Relaxed structures: Ag6TeO6

One point defect at a time was put into Ag6TeO6: Ag vacancy; Cu interstitial. The perfect cell has 26 atoms. Its lattice was held, and the atoms relaxed.

A neutral Ag vacancy in Ag6TeO6 (R-3), 26-atom cell, spin-polarized, relaxed in r2SCAN:
25
Lattice="5.1301 -2.9619 4.0761 -5.1301 -2.9619 4.0761 0 -5.9237 -4.0761" pbc="T T T"
O 1.385 -6.69 -2.908
O 0.01 -4.343 -2.94
Ag -0.148 -3.751 -0.548
Ag -2.302 -6.732 -0.281
Ag 2.001 -7.501 -0.084
Te -5.115 -8.871 0
O 0.07 -7.496 0.933
O -1.334 -5.183 0.921
O 1.355 -5.083 0.921
O -1.338 -0.832 1.132
Ag 0.592 -9.376 1.82
Ag -3.263 -4.719 1.808
Ag 2.665 -3.661 1.814
Te 0.065 -5.928 2.11
Ag -0.353 -2.477 2.187
Ag -2.809 -8.006 2.309
O -1.359 -6.692 3.24
O 1.388 -6.702 3.246
O 0.001 -4.319 3.238
Ag 2.511 -5.22 4.244
Ag -0.598 -8.427 4.32
Ag -1.869 -4.141 4.294
O 0.031 -7.478 6.991
O -1.355 -5.117 6.992
O 1.397 -5.14 6.98

A neutral Ag vacancy in Ag6TeO6 (R-3), 26-atom cell, spin-polarized, relaxed in PBEsol:
25
Lattice="5.1367 -2.9657 4.0074 -5.1367 -2.9657 4.0074 0 -5.9314 -4.0074" pbc="T T T"
O -0.047 -4.343 -2.85
O 1.406 -6.669 -2.814
Ag -0.079 -3.703 -0.509
Ag -2.356 -6.754 -0.247
Ag 1.993 -7.569 -0.132
Te -5.122 -8.877 0.008
O 0.114 -7.513 0.88
O -1.347 -5.217 0.853
O 1.344 -5.048 0.867
O -1.335 -0.866 1.148
Ag 0.595 -9.362 1.785
Ag -3.241 -4.735 1.755
Ag 2.634 -3.658 1.77
Te 0.071 -5.935 2.071
Ag -0.421 -2.516 2.157
Ag -2.763 -8.034 2.29
O -1.345 -6.735 3.216
O 1.423 -6.673 3.21
O -0.044 -4.313 3.212
Ag 2.551 -5.22 4.166
Ag -1.895 -4.118 4.232
Ag -0.609 -8.464 4.259
O -1.379 -5.149 6.837
O 1.389 -5.106 6.835
O 0.081 -7.493 6.851

A neutral Cu interstitial in Ag6TeO6 (R-3), 26-atom cell, relaxed in r2SCAN:
27
Lattice="5.1301 -2.9619 4.0761 -5.1301 -2.9619 4.0761 0 -5.9237 -4.0761" pbc="T T T"
Ag 1.901 -7.612 -0.33
Ag -0.047 -3.486 -0.234
Ag -2.211 -6.983 -0.068
O 1.437 -5.207 0.832
Ag -1.351 -9.502 0.94
O 0.027 -7.544 0.924
O -1.269 -5.124 0.857
O -4.824 -7.498 1.004
O -1.188 -0.829 1.055
Ag -3.44 -4.784 1.344
Ag 2.759 -3.849 1.927
Te 0.087 -5.906 2.046
Ag 1.032 -9.177 2.13
Ag 3.323 -7.615 2.128
Ag -0.432 -2.475 2.31
Ag -3.202 -7.992 2.52
O -3.573 -2.346 2.744
O 1.439 -6.81 3.134
O -1.369 -6.659 3.174
O 0.182 -4.356 3.202
Cu -2.623 -5.426 3.807
Te -4.988 -3.092 3.858
Ag -0.861 -8.623 4.257
Ag 2.329 -5.142 4.404
O -3.628 -4.179 4.796
O -0.135 -7.538 6.696
O -1.248 -5.07 6.957

A neutral Cu interstitial in Ag6TeO6 (R-3), 26-atom cell, relaxed in PBEsol:
27
Lattice="5.1367 -2.9657 4.0074 -5.1367 -2.9657 4.0074 0 -5.9314 -4.0074" pbc="T T T"
Ag 1.941 -7.355 -0.436
Ag -2.215 -6.922 -0.201
Ag -0.042 -3.519 -0.2
O -1.305 -5.187 0.829
O 1.414 -5.228 0.8
O 0.054 -7.582 0.912
Ag -1.451 -9.38 1.011
O -4.986 -7.507 1.039
O -1.202 -0.916 1.095
Ag -3.415 -4.882 1.388
Ag 1.082 -9.281 1.823
Ag 2.735 -3.949 1.931
Ag 3.248 -7.515 2.058
Te 0.078 -5.928 2.055
Ag -0.376 -2.513 2.322
Ag -3.195 -7.708 2.357
O -3.589 -2.308 2.71
O 1.45 -6.829 3.155
O -1.366 -6.688 3.235
O 0.151 -4.362 3.211
Cu -2.614 -5.421 3.844
Te -5.025 -3.12 3.803
Ag -0.769 -8.664 4.068
Ag 2.502 -5.323 4.343
O -3.612 -4.147 4.793
O -0.09 -7.604 6.572
O -1.305 -5.19 6.776
